Relaxed crystal structures

CsTiTe2 (R-3m), relaxed in r2SCAN+rVV10:
{"group": "R-3m", "cell": {"a": 4.161, "c": 26.288}, "sites": [["Ti", "3a", 0, 0, 0], ["Cs", "3b", 0, 0, 0.5], ["Te", "6c", 0, 0, 0.2743]]}

CsZrTe2 (R-3m), relaxed in r2SCAN+rVV10:
{"group": "R-3m", "cell": {"a": 4.201, "c": 26.878}, "sites": [["Zr", "3a", 0, 0, 0], ["Cs", "3b", 0, 0, 0.5], ["Te", "6c", 0, 0, 0.2705]]}

CsTiTe2 (R-3m), no spin, relaxed in r2SCAN+rVV10:
{"group": "R-3m", "cell": {"a": 4.086, "c": 26.533}, "sites": [["Ti", "3a", 0, 0, 0], ["Cs", "3b", 0, 0, 0.5], ["Te", "6c", 0, 0, 0.2739]]}

RbTiTe2 (R-3m), relaxed in r2SCAN+rVV10:
{"group": "R-3m", "cell": {"a": 4.145, "c": 25.17}, "sites": [["Ti", "3a", 0, 0, 0], ["Rb", "3b", 0, 0, 0.5], ["Te", "6c", 0, 0, 0.2714]]}

RbTiTe2 (R-3m), relaxed in PBEsol:
{"group": "R-3m", "cell": {"a": 4.067, "c": 25.202}, "sites": [["Ti", "3a", 0, 0, 0], ["Rb", "3b", 0, 0, 0.5], ["Te", "6c", 0, 0, 0.2714]]}

KTiTe2 (R-3m), relaxed in r2SCAN+rVV10:
{"group": "R-3m", "cell": {"a": 4.121, "c": 24.238}, "sites": [["Ti", "3a", 0, 0, 0], ["K", "3b", 0, 0, 0.5], ["Te", "6c", 0, 0, 0.2685]]}

BaSnTe2 (R-3m), relaxed in r2SCAN+rVV10:
{"group": "R-3m", "cell": {"a": 4.717, "c": 23.418}, "sites": [["Sn", "3a", 0, 0, 0], ["Ba", "3b", 0, 0, 0.5], ["Te", "6c", 0, 0, 0.2578]]}

InTiTe2 (R-3m), relaxed in r2SCAN+rVV10:
{"group": "R-3m", "cell": {"a": 4.059, "c": 23.147}, "sites": [["Ti", "3a", 0, 0, 0], ["In", "3b", 0, 0, 0.5], ["Te", "6c", 0, 0, 0.2635]]}

KVTe2 (C2/m), relaxed in r2SCAN+rVV10:
{"group": "C2/m", "cell": {"a": 7.354, "b": 3.921, "c": 8.333, "beta": 104.95}, "sites": [["K", "2a", 0, 0, 0], ["V", "2d", 0, 0.5, 0.5], ["Te", "4i", 0.2311, 0, 0.6889]]}
